Relaxed structures from a DFT study of Ta at the coincidence interface of Ru(0001) with β-Si3N4(0001)

They can include metastable forms and reference structures, such as a clean host or a free molecule. Learned potentials proposed many of the starting structures, and made any amorphous part.

A periodic cell (Ru95Ta), relaxed in r2SCAN:
96
Lattice="10.8164 0 0 -5.4082 9.3673 0 0 0 12.787" pbc="T T T"
Ta -0.003 1.561 1.064
Ru 2.735 1.57 1.064
Ru 5.406 1.556 1.064
Ru 8.077 1.57 1.065
Ru -1.379 3.926 1.064
Ru 1.375 3.926 1.064
Ru 4.05 3.9 1.064
Ru 6.762 3.9 1.064
Ru -2.702 6.247 1.064
Ru -0.002 6.238 1.064
Ru 2.697 6.247 1.064
Ru 5.407 6.249 1.064
Ru -4.05 8.553 1.064
Ru -1.358 8.589 1.065
Ru 1.355 8.589 1.064
Ru 4.046 8.553 1.065
Ru 1.369 0.769 3.221
Ru 4.054 0.781 3.202
Ru 6.758 0.781 3.203
Ru 9.443 0.769 3.221
Ru -0.002 3.145 3.221
Ru 2.697 3.12 3.196
Ru 5.406 3.121 3.195
Ru 8.114 3.12 3.196
Ru -1.354 5.464 3.202
Ru 1.35 5.464 3.202
Ru 4.054 5.465 3.195
Ru 6.759 5.465 3.195
Ru -2.706 7.806 3.202
Ru -0.003 7.806 3.195
Ru 2.702 7.806 3.202
Ru 5.406 7.81 3.196
Ru -0.002 1.561 5.32
Ru 2.708 1.569 5.339
Ru 5.406 1.562 5.33
Ru 8.104 1.569 5.339
Ru -1.363 3.904 5.338
Ru 1.36 3.904 5.338
Ru 4.054 3.902 5.325
Ru 6.758 3.902 5.325
Ru -2.707 6.244 5.33
Ru -0.002 6.246 5.328
Ru 2.703 6.244 5.329
Ru 5.406 6.244 5.325
Ru -4.062 8.577 5.338
Ru -1.353 8.586 5.327
Ru 1.349 8.586 5.328
Ru 4.058 8.577 5.339
Ru 1.35 0.781 7.458
Ru 4.058 0.779 7.458
Ru 6.754 0.779 7.458
Ru 9.462 0.781 7.457
Ru -0.002 3.122 7.458
Ru 2.702 3.123 7.458
Ru 5.407 3.124 7.458
Ru 8.11 3.123 7.457
Ru -1.355 5.468 7.457
Ru 1.351 5.468 7.458
Ru 4.055 5.464 7.458
Ru 6.758 5.463 7.457
Ru -2.703 7.804 7.458
Ru -0.003 7.806 7.458
Ru 2.699 7.804 7.458
Ru 5.406 7.805 7.458
Ru -0.002 1.561 9.596
Ru 2.708 1.569 9.576
Ru 5.406 1.562 9.586
Ru 8.104 1.569 9.577
Ru -1.364 3.903 9.577
Ru 1.36 3.904 9.578
Ru 4.054 3.902 9.59
Ru 6.759 3.902 9.591
Ru -2.707 6.244 9.586
Ru -0.002 6.246 9.587
Ru 2.703 6.244 9.586
Ru 5.407 6.244 9.59
Ru -4.062 8.577 9.577
Ru -1.353 8.586 9.588
Ru 1.349 8.585 9.588
Ru 4.058 8.577 9.577
Ru 1.37 0.769 11.694
Ru 4.054 0.781 11.712
Ru 6.758 0.781 11.712
Ru 9.443 0.769 11.694
Ru -0.003 3.145 11.694
Ru 2.698 3.12 11.719
Ru 5.406 3.121 11.72
Ru 8.114 3.12 11.719
Ru -1.354 5.464 11.713
Ru 1.35 5.464 11.713
Ru 4.054 5.464 11.72
Ru 6.759 5.465 11.72
Ru -2.706 7.806 11.713
Ru -0.002 7.806 11.72
Ru 2.703 7.806 11.713
Ru 5.406 7.81 11.719

A periodic cell (Ru96Ta), relaxed in r2SCAN:
97
Lattice="10.8164 0 0 -5.4082 9.3673 0 0 0 12.787" pbc="T T T"
Ru -0.076 1.715 1.104
Ru 8.049 1.706 1.103
Ru -1.433 4.045 1.087
Ru 6.678 4.048 1.103
Ru 1.252 4.054 1.139
Ru 3.999 4.069 1.126
Ru -2.794 6.368 1.105
Ru -0.071 6.373 1.116
Ru 2.626 6.404 1.089
Ru 5.341 6.396 1.091
Ru -4.126 8.709 1.113
Ru 1.271 8.729 1.099
Ru 3.98 8.73 1.075
Ru 2.633 1.737 1.153
Ru 5.42 1.777 1.205
Ru -1.473 8.549 1.274
Ru 1.27 0.921 3.206
Ru 3.986 0.913 3.242
Ru 6.702 0.913 3.238
Ru 9.381 0.909 3.212
Ru -0.085 3.272 3.221
Ru 2.623 3.282 3.238
Ru 8.037 3.27 3.215
Ru -1.431 5.594 3.227
Ru 1.275 5.617 3.219
Ru 3.976 5.625 3.217
Ru 6.681 5.6 3.224
Ru 5.307 7.942 3.215
Ru 2.622 7.951 3.215
Ru 5.335 3.284 3.254
Ru -2.803 7.914 3.271
Ru -0.053 7.926 3.253
Ru -0.122 1.724 5.296
Ru 2.618 1.711 5.336
Ru 5.33 1.711 5.343
Ru 8.036 1.713 5.334
Ru -1.428 4.046 5.345
Ru 1.251 4.067 5.322
Ru 3.997 4.066 5.306
Ru 6.697 4.054 5.347
Ru 2.623 6.397 5.343
Ru 5.324 6.382 5.333
Ru -4.143 8.664 5.278
Ru -1.435 8.729 5.35
Ru 1.273 8.715 5.344
Ru 3.967 8.722 5.328
Ru -2.779 6.371 5.352
Ru -0.088 6.389 5.356
Ru 1.11 0.765 7.244
Ru 2.655 3.429 7.348
Ru 3.994 0.923 7.439
Ru 6.712 0.902 7.401
Ru 9.361 0.916 7.433
Ru 5.332 3.313 7.435
Ru 5.307 7.929 7.447
Ru -0.074 3.271 7.462
Ru 8.052 3.274 7.47
Ru -1.431 5.606 7.484
Ru 1.262 5.636 7.462
Ru 3.983 5.617 7.455
Ru 6.682 5.624 7.474
Ru -2.781 7.958 7.462
Ru -0.087 7.97 7.476
Ru 2.622 7.954 7.477
Ru 2.093 1.834 9.028
Ru 5.58 1.769 9.42
Ru 8.061 1.694 9.602
Ru -1.432 4.061 9.61
Ru 1.262 4.138 9.613
Ru 3.992 4.147 9.594
Ru 6.707 4.081 9.591
Ru -2.779 6.424 9.602
Ru -0.081 6.42 9.593
Ru 2.629 6.388 9.608
Ru 5.327 6.404 9.607
Ru -4.138 8.697 9.583
Ru -1.439 8.707 9.575
Ru 1.269 8.76 9.602
Ru 3.988 8.759 9.616
Ru -0.217 1.707 9.653
Ru 3.584 1.777 10.554
Ta 1.295 0.934 11.749
Ru 6.724 0.954 11.748
Ru 8.024 3.265 11.744
Ru -1.425 5.619 11.737
Ru 6.688 5.612 11.737
Ru -0.053 7.874 11.726
Ru 2.632 7.964 11.739
Ru 5.332 7.955 11.741
Ru 9.366 0.922 11.77
Ru -0.068 3.317 11.755
Ru 5.369 3.315 11.755
Ru 1.255 5.627 11.754
Ru 3.993 5.652 11.759
Ru -2.757 7.91 11.752
Ru 2.588 3.481 11.882
Ru 4.248 0.62 12.241

A periodic cell (Ru96), relaxed in r2SCAN:
96
Lattice="10.8164 0 0 -5.4082 9.3673 0 0 0 12.787" pbc="T T T"
Ru -0.056 1.718 1.07
Ru 2.648 1.718 1.07
Ru 5.353 1.718 1.07
Ru 8.057 1.718 1.07
Ru -1.408 4.06 1.07
Ru 1.296 4.06 1.07
Ru 4.001 4.06 1.07
Ru 6.705 4.06 1.07
Ru -2.76 6.402 1.07
Ru -0.056 6.402 1.07
Ru 2.648 6.402 1.07
Ru 5.353 6.402 1.07
Ru -4.112 8.744 1.07
Ru -1.408 8.744 1.07
Ru 1.297 8.744 1.07
Ru 4 8.744 1.071
Ru 1.296 0.938 3.201
Ru 4 0.938 3.201
Ru 6.704 0.938 3.201
Ru 9.409 0.938 3.201
Ru -0.056 3.28 3.201
Ru 2.648 3.28 3.201
Ru 5.352 3.28 3.201
Ru 8.056 3.28 3.201
Ru -1.408 5.622 3.201
Ru 1.296 5.622 3.201
Ru 4 5.622 3.201
Ru 6.704 5.622 3.201
Ru -2.76 7.964 3.201
Ru -0.056 7.964 3.201
Ru 2.648 7.964 3.201
Ru 5.352 7.964 3.201
Ru -0.056 1.718 5.333
Ru 2.649 1.718 5.333
Ru 5.353 1.718 5.333
Ru 8.057 1.718 5.333
Ru -1.408 4.06 5.333
Ru 1.296 4.06 5.332
Ru 4.001 4.06 5.333
Ru 6.705 4.06 5.333
Ru -2.76 6.402 5.333
Ru -0.056 6.402 5.333
Ru 2.648 6.402 5.333
Ru 5.353 6.402 5.333
Ru -4.112 8.744 5.333
Ru -1.408 8.744 5.332
Ru 1.297 8.744 5.333
Ru 4.001 8.744 5.333
Ru 1.296 0.938 7.464
Ru 4 0.938 7.464
Ru 6.704 0.938 7.463
Ru 9.409 0.938 7.464
Ru -0.056 3.28 7.464
Ru 2.648 3.28 7.463
Ru 5.352 3.28 7.464
Ru 8.056 3.28 7.463
Ru -1.408 5.622 7.464
Ru 1.296 5.622 7.464
Ru 4 5.622 7.464
Ru 6.704 5.622 7.464
Ru -2.76 7.964 7.464
Ru -0.056 7.964 7.463
Ru 2.648 7.964 7.464
Ru 5.352 7.964 7.463
Ru -0.056 1.718 9.595
Ru 2.649 1.718 9.595
Ru 5.353 1.718 9.595
Ru 8.057 1.718 9.595
Ru -1.408 4.06 9.595
Ru 1.296 4.06 9.595
Ru 4.001 4.06 9.595
Ru 6.705 4.06 9.595
Ru -2.76 6.402 9.595
Ru -0.056 6.402 9.595
Ru 2.648 6.402 9.595
Ru 5.352 6.402 9.595
Ru -4.112 8.744 9.595
Ru -1.408 8.744 9.595
Ru 1.296 8.744 9.595
Ru 4 8.744 9.595
Ru 1.296 0.938 11.726
Ru 4 0.938 11.726
Ru 6.704 0.938 11.726
Ru 9.408 0.938 11.726
Ru -0.056 3.28 11.726
Ru 2.648 3.28 11.726
Ru 5.352 3.28 11.726
Ru 8.056 3.28 11.726
Ru -1.408 5.622 11.726
Ru 1.296 5.622 11.726
Ru 4 5.622 11.726
Ru 6.704 5.622 11.726
Ru -2.76 7.964 11.726
Ru -0.056 7.964 11.726
Ru 2.648 7.964 11.726
Ru 5.352 7.964 11.726

A periodic cell (N96Ru149Si72Ta), relaxed in r2SCAN with the first 67 atoms held:
318
Lattice="13.5215 0 0 -6.7608 11.71 0 0 0 24.551" pbc="T T T"
Ru 2.24 0.791 0.638
Ru 4.955 5.45 0.638
Ru -3.128 5.488 0.618
Ru -0.438 5.472 0.638
Ru 6.314 7.772 0.618
Ru -3.189 10.163 0.618
Ru 4.944 0.763 0.735
Ru -0.457 0.888 0.662
Ru -1.814 3.144 0.735
Ru 6.22 3.066 0.662
Ru 9.002 3.11 0.68
Ru 7.588 5.405 0.707
Ru -1.715 7.775 0.707
Ru 0.995 7.759 0.662
Ru 3.627 7.806 0.735
Ru -0.434 10.147 0.68
Ru -5.877 10.243 0.707
Ru 4.95 10.166 0.68
Ru 7.614 0.785 0.839
Ru 10.392 0.82 0.839
Ru 3.578 3.05 0.823
Ru 0.849 3.183 0.823
Ru 2.329 5.48 0.823
Ru -4.508 7.808 0.788
Ru 2.273 10.108 0.839
N 11.282 1.07 21.818
N 2.063 1.39 21.819
N 6.953 1.432 21.818
N 4.525 4.998 21.819
N 0.169 5.326 21.819
N 8.827 5.316 21.804
N -2.257 8.893 21.804
N 2.044 9.211 21.818
N 6.948 9.215 21.804
Si 9.543 3.704 21.879
Si -1.563 5.524 21.944
Si 5.563 6.399 21.944
Si 5.194 9.401 21.879
Si -1.219 10.318 21.879
Si -4.003 11.5 21.944
N 4.497 0.027 22.009
Si 5.221 1.648 21.953
Si -1.186 2.462 21.953
N -2.228 3.9 22.009
Si 2.723 7.603 21.953
N 4.488 7.787 22.009
N 9.013 0.001 23.216
Si 10.805 0.17 23.215
Si 7.971 1.469 23.215
N 8.974 2.833 23.203
N 2.252 3.904 23.213
Si 8.375 6.158 23.232
N -4.508 7.808 23.184
Si -2.761 8.08 23.232
Si 7.904 9.185 23.232
Si 1.502 10.075 23.215
N -0.181 10.261 23.203
N 4.724 10.329 23.203
Si 1.597 2.174 23.281
Si 4.079 4.202 23.281
Si 1.082 5.337 23.281
N -0.166 2.264 23.372
N 4.882 2.631 23.372
N -2.109 6.414 23.38
N 6.606 6.427 23.38
N 2.041 6.818 23.372
N -4.501 10.583 23.38
Ru 10.339 3.918 2.736
Ru 4.985 8.602 2.735
Ru -1.804 10.901 2.736
Ru 0.914 1.542 2.777
Ru 3.596 1.508 2.805
Ru 6.289 1.57 2.787
Ru 11.735 1.578 2.787
Ru -0.494 3.94 2.805
Ru 2.253 3.905 2.818
Ru 4.967 3.925 2.777
Ru 7.652 3.889 2.76
Ru -1.826 6.237 2.84
Ru 0.878 6.246 2.779
Ru 9.011 6.203 2.767
Ru 3.656 6.266 2.807
Ru 6.313 6.271 2.837
Ru -3.114 8.609 2.756
Ru -0.434 8.586 2.764
Ru 2.257 8.568 2.786
Ru 7.624 8.614 2.754
Ru -4.488 10.917 2.84
Ru 6.3 10.947 2.762
Ru 8.994 1.584 2.863
Ru 0.894 10.902 2.862
Ru 3.633 10.94 2.862
Ru 2.248 0.777 4.905
Ru 4.958 0.772 4.932
Ru 7.644 0.778 4.931
Ru 10.367 0.795 4.932
Ru 13.067 0.783 4.921
Ru 0.885 3.117 4.922
Ru 3.615 3.115 4.923
Ru 6.306 3.118 4.922
Ru 9.013 3.144 4.93
Ru 11.708 3.12 4.931
Ru -0.454 5.468 4.907
Ru 2.25 5.478 4.923
Ru 4.958 5.463 4.906
Ru 7.663 5.458 4.903
Ru 10.352 5.455 4.917
Ru -1.804 7.815 4.912
Ru 0.9 7.806 4.927
Ru 3.607 7.817 4.931
Ru 6.302 7.821 4.925
Ru 9.011 7.807 4.901
Ru -3.144 10.15 4.917
Ru -0.472 10.139 4.924
Ru 2.259 10.135 4.931
Ru 4.972 10.135 4.922
Ru 7.647 10.153 4.901
Ru 2.252 3.906 7.041
Ru 7.673 3.898 7.049
Ru -3.16 8.59 7.032
Ru 7.663 8.582 7.037
Ru 11.735 1.548 7.086
Ru 0.899 1.567 7.088
Ru 3.606 1.582 7.09
Ru 6.311 1.58 7.085
Ru 9.019 1.563 7.091
Ru -0.438 3.89 7.092
Ru 4.954 3.898 7.083
Ru 10.371 3.882 7.057
Ru 0.907 6.246 7.087
Ru 3.583 6.242 7.086
Ru 6.306 6.25 7.059
Ru -1.799 6.258 7.07
Ru 9.019 6.258 7.058
Ru -0.459 8.594 7.073
Ru 2.233 8.58 7.09
Ru 4.94 8.59 7.073
Ru -4.515 10.93 7.078
Ru -1.793 10.944 7.069
Ru 0.897 10.931 7.085
Ru 3.601 10.925 7.087
Ru 6.301 10.928 7.063
Ru 4.93 5.442 9.141
Ru -0.43 5.452 9.149
Ru 7.718 5.452 9.131
Ru 10.34 5.457 9.141
Ru 6.321 7.819 9.149
Ru -3.154 10.14 9.144
Ru 7.619 10.104 9.145
Ru -0.431 0.751 9.241
Ru 2.246 0.802 9.16
Ru 7.658 0.786 9.208
Ru 10.376 0.767 9.21
Ru 4.958 0.852 9.204
Ru -1.748 3.083 9.197
Ru 9.015 3.124 9.209
Ru 6.326 3.156 9.236
Ru 0.857 7.802 9.248
Ru 3.539 7.773 9.21
Ru 9.003 7.814 9.181
Ru -1.844 7.857 9.164
Ru 2.236 10.14 9.215
Ru -0.448 10.152 9.209
Ru 4.944 10.153 9.207
Ru 0.899 3.091 9.261
Ru 3.634 3.138 9.259
Ru 2.223 5.482 9.261
Ru -1.848 6.265 11.113
Ru 6.346 6.258 11.088
Ru -4.52 10.875 11.109
Ru 10.488 3.865 11.233
Ru 4.896 8.474 11.22
Ru -1.868 11.05 11.219
Ru 11.72 1.411 11.281
Ru 9.035 1.514 11.25
Ru 6.422 1.624 11.279
Ru 2.255 3.901 11.254
Ru 7.696 3.95 11.294
Ru -3.115 8.649 11.321
Ru -0.552 8.557 11.328
Ru 2.131 8.65 11.286
Ru 7.588 8.603 11.313
Ru 3.543 10.928 11.261
Ru 6.372 10.874 11.322
Ru 0.927 10.967 11.262
Ru 0.969 1.509 11.356
Ru 3.561 1.659 11.381
Ru -0.352 3.906 11.374
Ru 4.98 3.992 11.351
Ru 0.822 6.217 11.354
Ru 3.547 6.16 11.382
Ta 9.03 6.251 11.548
N 2.106 1.393 13.218
N 4.531 5.032 13.226
N 0.153 5.297 13.22
N -2.144 8.778 13.231
N 7.019 9.367 13.234
N 11.328 1.201 13.321
N 6.824 1.397 13.322
Si 5.114 1.559 13.329
Si -1.2 2.6 13.326
Si 9.388 3.727 13.327
Si -1.586 5.581 13.288
Si 5.667 6.378 13.284
Si 2.886 7.551 13.33
N 2.173 9.115 13.323
Si 5.312 9.529 13.312
Si -1.142 10.173 13.308
Si -4.04 11.454 13.278
N 11.155 3.959 13.374
N 8.767 5.337 13.357
N 4.656 7.874 13.358
N -2.245 11.572 13.356
N 9.022 0.002 14.55
N 2.262 3.909 14.517
Si 10.775 0.253 14.625
Si 7.924 1.392 14.629
Si 1.578 2.299 14.618
Si 3.999 4.121 14.618
Si 1.208 5.305 14.616
N -4.492 7.824 14.6
Si -2.731 7.98 14.649
Si 8.004 9.259 14.648
Si 1.609 10.067 14.625
N -0.167 2.518 14.724
N 4.674 2.497 14.726
N 8.938 2.835 14.723
Si 8.3 6.229 14.737
N 2.278 6.702 14.723
N -0.148 10.23 14.707
N 4.752 10.361 14.707
N -4.504 10.66 14.745
N -2.032 6.395 14.752
N 6.574 6.379 14.765
N 4.526 0.006 16.112
N 11.275 1.057 16.113
N 2.031 1.437 16.098
N 6.978 1.426 16.116
Si 5.228 1.628 16.143
Si -1.198 2.474 16.141
Si 9.508 3.709 16.136
N -2.25 3.896 16.118
N 4.516 4.942 16.101
N 0.235 5.342 16.097
N 8.797 5.331 16.15
Si -1.525 5.511 16.149
Si 2.749 7.615 16.143
N 4.507 7.816 16.115
N -2.233 8.85 16.099
N 2.047 9.231 16.115
N 6.991 9.252 16.095
Si 5.23 9.437 16.119
Si -1.192 10.281 16.119
Si -3.995 11.538 16.145
Si 5.541 6.382 16.154
N 9.019 0.001 17.53
Si 10.776 0.196 17.538
Si 7.971 1.424 17.542
Si 1.543 2.291 17.539
N 2.258 3.906 17.523
Si 4.014 4.094 17.54
Si 1.216 5.332 17.539
N -4.503 7.811 17.53
Si -2.743 7.996 17.534
Si 7.978 9.242 17.534
Si 1.548 10.093 17.539
N -0.215 2.46 17.582
N 4.746 2.487 17.582
N 9.002 2.863 17.566
Si 8.299 6.196 17.568
N -2.009 6.385 17.581
N 6.536 6.366 17.591
N 2.243 6.77 17.582
N -0.213 10.266 17.557
N 4.748 10.294 17.554
N -4.513 10.683 17.578
N 4.508 0.004 19.029
N 11.29 1.037 18.981
N 2.02 1.425 18.983
N 6.983 1.451 18.983
Si 5.223 1.622 19.027
Si -1.205 2.477 19.026
Si 9.517 3.714 18.999
N -2.248 3.906 19.032
N 4.521 4.942 18.986
N 0.226 5.349 18.983
N 8.779 5.324 18.991
Si -1.534 5.521 19.025
Si 5.546 6.381 19.029
Si 2.748 7.617 19.028
N 4.506 7.807 19.032
N -2.236 8.845 18.971
N 2.015 9.226 18.982
N 6.986 9.258 18.969
Si 5.222 9.424 18.99
Si -1.209 10.288 18.991
Si -4.008 11.526 19.023
N 9.015 0.001 20.439
Si 10.778 0.182 20.407
Si 7.977 1.436 20.41
Si 1.54 2.287 20.419
N 9.02 2.864 20.424
N 2.253 3.905 20.442
Si 4.011 4.094 20.419
Si 1.21 5.332 20.419
Si 8.296 6.199 20.409
N -4.507 7.81 20.421
Si -2.752 7.994 20.398
Si 7.976 9.237 20.399
Si 1.529 10.094 20.409
N -0.229 10.283 20.421
N 4.734 10.275 20.42
N -0.215 2.463 20.471
N 4.737 2.487 20.471
N -2.028 6.383 20.467
N 6.54 6.377 20.471
N 2.24 6.764 20.471
N -4.511 10.668 20.466

A periodic cell (N96Ru149Si72Ta), relaxed in r2SCAN with the first 67 atoms held:
318
Lattice="13.5215 0 0 -6.7608 11.71 0 0 0 24.551" pbc="T T T"
Ru 2.24 0.791 0.638
Ru 4.955 5.45 0.638
Ru -3.128 5.488 0.618
Ru -0.438 5.472 0.638
Ru 6.314 7.772 0.618
Ru -3.189 10.163 0.618
Ru 4.944 0.763 0.735
Ru -0.457 0.888 0.662
Ru -1.814 3.144 0.735
Ru 6.22 3.066 0.662
Ru 9.002 3.11 0.68
Ru 7.588 5.405 0.707
Ru -1.715 7.775 0.707
Ru 0.995 7.759 0.662
Ru 3.627 7.806 0.735
Ru -0.434 10.147 0.68
Ru -5.877 10.243 0.707
Ru 4.95 10.166 0.68
Ru 7.614 0.785 0.839
Ru 10.392 0.82 0.839
Ru 3.578 3.05 0.823
Ru 0.849 3.183 0.823
Ru 2.329 5.48 0.823
Ru -4.508 7.808 0.788
Ru 2.273 10.108 0.839
N 11.282 1.07 21.818
N 2.063 1.39 21.819
N 6.953 1.432 21.818
N 4.525 4.998 21.819
N 0.169 5.326 21.819
N 8.827 5.316 21.804
N -2.257 8.893 21.804
N 2.044 9.211 21.818
N 6.948 9.215 21.804
Si 9.543 3.704 21.879
Si -1.563 5.524 21.944
Si 5.563 6.399 21.944
Si 5.194 9.401 21.879
Si -1.219 10.318 21.879
Si -4.003 11.5 21.944
N 4.497 0.027 22.009
Si 5.221 1.648 21.953
Si -1.186 2.462 21.953
N -2.228 3.9 22.009
Si 2.723 7.603 21.953
N 4.488 7.787 22.009
N 9.013 0.001 23.216
Si 10.805 0.17 23.215
Si 7.971 1.469 23.215
N 8.974 2.833 23.203
N 2.252 3.904 23.213
Si 8.375 6.158 23.232
N -4.508 7.808 23.184
Si -2.761 8.08 23.232
Si 7.904 9.185 23.232
Si 1.502 10.075 23.215
N -0.181 10.261 23.203
N 4.724 10.329 23.203
Si 1.597 2.174 23.281
Si 4.079 4.202 23.281
Si 1.082 5.337 23.281
N -0.166 2.264 23.372
N 4.882 2.631 23.372
N -2.109 6.414 23.38
N 6.606 6.427 23.38
N 2.041 6.818 23.372
N -4.501 10.583 23.38
Ru 10.345 3.921 2.737
Ru 4.99 8.602 2.736
Ru -1.799 10.901 2.736
Ru 0.92 1.541 2.788
Ru 3.599 1.509 2.801
Ru 6.294 1.57 2.787
Ru 11.738 1.579 2.785
Ru -0.49 3.94 2.805
Ru 2.26 3.906 2.82
Ru 4.971 3.925 2.78
Ru 7.656 3.89 2.762
Ru -1.822 6.234 2.843
Ru 0.883 6.245 2.776
Ru 9.017 6.202 2.757
Ru 3.662 6.264 2.807
Ru 6.318 6.27 2.841
Ru -3.112 8.606 2.755
Ru -0.426 8.587 2.76
Ru 2.263 8.567 2.785
Ru 7.629 8.613 2.756
Ru -4.484 10.916 2.838
Ru 6.306 10.946 2.763
Ru 8.999 1.584 2.863
Ru 0.9 10.903 2.861
Ru 3.639 10.939 2.86
Ru -0.445 0.781 4.924
Ru 2.257 0.774 4.911
Ru 4.972 0.77 4.931
Ru 7.657 0.778 4.93
Ru 10.376 0.793 4.93
Ru 0.896 3.115 4.917
Ru 3.626 3.114 4.926
Ru 6.321 3.121 4.922
Ru 9.024 3.143 4.923
Ru 11.718 3.121 4.94
Ru -0.446 5.469 4.905
Ru 2.262 5.482 4.925
Ru 4.972 5.463 4.909
Ru 7.673 5.456 4.905
Ru 10.365 5.452 4.923
Ru -4.501 7.806 4.905
Ru -1.792 7.813 4.898
Ru 0.912 7.805 4.923
Ru 3.618 7.817 4.931
Ru 6.313 7.818 4.92
Ru -3.133 10.141 4.906
Ru -0.462 10.14 4.919
Ru 2.272 10.136 4.928
Ru 4.979 10.133 4.922
Ru 7.657 10.149 4.908
Ru 2.275 3.903 7.033
Ru 9.034 6.261 7.047
Ru -3.155 8.579 7.039
Ru 0.919 1.567 7.104
Ru 3.629 1.586 7.069
Ru 6.337 1.585 7.085
Ru 9.037 1.563 7.091
Ru 11.744 1.561 7.078
Ru -0.433 3.891 7.08
Ru 4.972 3.9 7.088
Ru 7.688 3.9 7.071
Ru 10.39 3.884 7.077
Ru 0.921 6.243 7.086
Ru 3.605 6.241 7.089
Ru 6.333 6.24 7.08
Ru -1.786 6.252 7.077
Ru -0.439 8.594 7.059
Ru 2.251 8.578 7.085
Ru 4.959 8.586 7.072
Ru 7.686 8.577 7.051
Ru -4.5 10.914 7.065
Ru -1.78 10.942 7.061
Ru 0.916 10.935 7.078
Ru 3.622 10.927 7.088
Ru 6.321 10.916 7.056
Ru -1.808 7.859 9.146
Ru -3.13 10.123 9.127
Ru -0.407 0.739 9.21
Ru 2.275 0.787 9.152
Ru 4.991 0.842 9.193
Ru 7.692 0.79 9.213
Ru 10.398 0.77 9.218
Ru -1.708 3.074 9.233
Ru 0.923 3.098 9.225
Ru 3.645 3.139 9.245
Ru 9.035 3.108 9.218
Ru 6.352 3.159 9.248
Ru -0.413 5.447 9.156
Ru -3.15 5.468 9.15
Ru 4.959 5.451 9.16
Ru 7.742 5.453 9.155
Ru -4.487 7.803 9.232
Ru 0.878 7.797 9.24
Ru 3.557 7.776 9.207
Ru 6.34 7.809 9.154
Ru 2.26 10.143 9.207
Ru 4.96 10.147 9.209
Ru 7.64 10.1 9.159
Ru -0.428 10.155 9.196
Ru 2.24 5.482 9.252
Ru -1.821 6.279 11.108
Ru 6.378 6.255 11.118
Ru -4.487 10.828 11.119
Ru 2.293 3.917 11.244
Ru 10.513 3.915 11.223
Ru 4.913 8.453 11.217
Ru -1.849 11.022 11.204
Ru 11.749 1.419 11.304
Ru 9.06 1.5 11.275
Ru 3.681 1.631 11.265
Ru 6.46 1.632 11.285
Ru 7.714 4 11.34
Ru 0.843 6.212 11.35
Ru 9.06 6.187 11.306
Ru -3.088 8.624 11.302
Ru -0.523 8.563 11.303
Ru 2.14 8.647 11.278
Ru 7.618 8.582 11.313
Ru 6.387 10.819 11.337
Ru 3.573 10.93 11.263
Ru 0.956 10.963 11.252
Ru -0.31 3.867 11.439
Ru 4.973 3.979 11.358
Ru 3.565 6.166 11.366
Ta 1.004 1.478 11.503
N 4.492 5.032 13.223
N 0.137 5.291 13.219
N 8.65 5.296 13.221
N -2.18 8.793 13.24
N 6.983 9.388 13.22
N 11.267 1.244 13.338
N 1.983 1.378 13.323
N 6.812 1.397 13.328
Si 5.112 1.587 13.326
Si 9.358 3.731 13.313
Si -1.598 5.606 13.286
Si 5.613 6.389 13.281
Si 2.848 7.564 13.324
N 2.136 9.128 13.319
Si 5.269 9.551 13.309
Si -1.191 10.19 13.313
Si -4.081 11.469 13.289
N -2.286 11.611 13.336
Si -1.251 2.639 13.366
N 11.113 4.001 13.371
N 4.619 7.89 13.355
N 2.232 3.911 14.547
N 8.996 0.009 14.56
Si 10.745 0.269 14.638
Si 7.905 1.399 14.634
Si 3.97 4.127 14.625
Si 1.184 5.311 14.621
Si 8.259 6.215 14.637
N 8.992 7.817 14.577
Si -2.776 7.987 14.645
Si 7.976 9.257 14.637
Si 1.577 10.076 14.623
Si 1.523 2.317 14.695
N 4.652 2.506 14.727
N 8.916 2.842 14.714
N -2.058 6.408 14.749
N 6.537 6.39 14.745
N 2.252 6.71 14.719
N -0.182 10.246 14.703
N 4.728 10.38 14.713
N -0.217 2.546 14.766
N -4.524 10.655 14.753
N 4.5 0.013 16.111
N 11.245 1.067 16.129
N 2 1.438 16.137
N 6.956 1.433 16.119
Si 5.205 1.633 16.144
Si 9.476 3.724 16.122
N 11.239 3.91 16.127
N 4.493 4.951 16.102
N 8.763 5.34 16.089
N 0.21 5.354 16.1
Si -1.552 5.522 16.148
Si 5.521 6.391 16.145
Si 2.727 7.624 16.139
N 4.483 7.826 16.11
N -2.262 8.856 16.098
N 2.019 9.237 16.11
N 6.968 9.257 16.092
Si 5.21 9.446 16.12
Si -1.22 10.284 16.119
Si -1.238 2.488 16.174
Si -4.02 11.538 16.153
N 8.998 0.006 17.535
Si 10.755 0.199 17.548
Si 7.953 1.432 17.541
N 2.238 3.911 17.533
Si 3.996 4.1 17.543
Si 1.197 5.34 17.54
Si 8.283 6.2 17.528
N 9.001 7.814 17.52
Si -2.763 8.002 17.534
Si 7.961 9.242 17.529
Si 1.527 10.097 17.538
Si 1.521 2.296 17.568
N -0.238 2.47 17.601
N 4.727 2.491 17.584
N 8.979 2.874 17.557
N -2.028 6.391 17.584
N 6.52 6.37 17.578
N 2.227 6.775 17.579
N -0.234 10.269 17.553
N 4.731 10.299 17.559
N -4.53 10.682 17.584
N 4.495 0.008 19.03
N 11.275 1.04 18.989
N 2.008 1.425 18.998
N 6.971 1.455 18.985
Si 5.211 1.625 19.028
Si -1.222 2.482 19.041
Si 9.501 3.721 18.991
N 11.258 3.911 19.037
N 4.511 4.945 18.986
N 8.766 5.331 18.965
N 0.212 5.356 18.985
Si -1.548 5.526 19.025
Si 5.539 6.383 19.024
Si 2.739 7.62 19.025
N 4.497 7.808 19.029
N -2.249 8.848 18.971
N 2.004 9.228 18.979
N 6.975 9.258 18.969
Si 5.212 9.425 18.991
Si -1.222 10.29 18.991
Si -4.02 11.526 19.027
N 9.008 0.002 20.441
Si 10.77 0.181 20.412
Si 7.971 1.439 20.408
Si 1.534 2.291 20.427
N 9.012 2.869 20.42
N 2.248 3.908 20.445
Si 4.006 4.097 20.42
Si 1.204 5.336 20.418
Si 8.292 6.197 20.398
N 9.009 7.809 20.418
Si -2.758 7.995 20.399
Si 7.971 9.236 20.396
Si 1.523 10.095 20.409
N -0.236 10.283 20.419
N 4.728 10.275 20.422
N -0.221 2.467 20.476
N 4.731 2.489 20.473
N -2.035 6.385 20.47
N 6.536 6.377 20.466
N 2.235 6.766 20.469
N -4.516 10.666 20.469
